Relaxed point defects in Ca2Ni6SiC (R-3m)

Each is one defect in a periodic cell, named by the atoms that it adds and removes. Nearby atoms may have rearranged, and its site needn't be the most stable one. Unless it was free, the lattice is the bulk crystal's, which may come from another functional.

One Ni vacancy (C6Ca12Ni35Si6), relaxed in r2SCAN:
59
Lattice="-2.6518 -7.655 5.5814 -7.9553 1.531 5.5814 -7.9553 -1.531 -5.5814" pbc="T T T"
Ni -9.161 -2.243 -3.717
C -10.599 -3.056 -2.786
Ni -6.745 -3.894 -1.853
Ni -10.584 -1.393 -1.868
Ni -5.311 -1.413 -1.859
Ni -9.203 -3.897 -1.832
Ca -13.249 -1.535 -0.859
Ca -10.572 -6.148 -0.801
Ca -7.974 -1.541 -0.804
Si -7.953 -4.602 0.011
Si -15.901 -0.003 0.001
Si -10.6 -0.004 -0.015
Ca -5.298 -3.058 0.82
Ca -10.688 -3.189 0.944
Ni -14.567 -5.238 1.8
Ni -7.973 -3.185 1.841
Ni -2.656 -3.172 1.85
Ni -13.357 -3.145 1.802
Ni -14.658 -0.752 1.832
Ni -11.843 -0.73 1.841
Ni -9.398 -0.737 1.835
Ni -6.533 -0.694 1.846
Ni -10.522 -7.823 1.884
Ni -9.1 -5.351 1.884
Ni -6.673 -5.278 1.853
Ni -4.072 -0.713 1.865
C -10.572 -6.15 2.711
C -15.908 -6.124 2.794
C -5.292 -6.133 2.794
C -13.255 -1.546 2.813
C -7.966 -1.533 2.777
Ni -14.463 -6.927 3.714
Ni -11.961 -6.912 3.695
Ni -6.723 -6.943 3.731
Ni -10.606 -4.56 3.688
Ni -15.912 -4.481 3.732
Ni -11.836 -2.385 3.712
Ni -9.401 -2.381 3.7
Ni -6.515 -2.367 3.653
Ni -7.973 0.124 3.703
Ni -9.179 -6.95 3.754
Ni -3.884 -6.927 3.754
Ni -5.261 -4.51 3.782
Ni -4.033 -2.372 3.773
Ca -13.245 -4.599 4.725
Ca -7.949 -4.597 4.749
Ca -10.616 0.014 4.753
Si -5.419 -2.998 5.55
Si -7.935 -7.649 5.59
Si -10.619 -3.078 5.565
Ca -15.874 -6.139 6.399
Ca -10.61 -6.123 6.417
Ca -8.002 -1.516 6.355
Ca -5.231 -6.008 6.544
Ni -13.251 -6.255 7.442
Ni -7.942 -6.235 7.436
Ni -11.832 -3.768 7.433
Ni -9.385 -3.768 7.431
Ni -9.388 -5.415 9.297
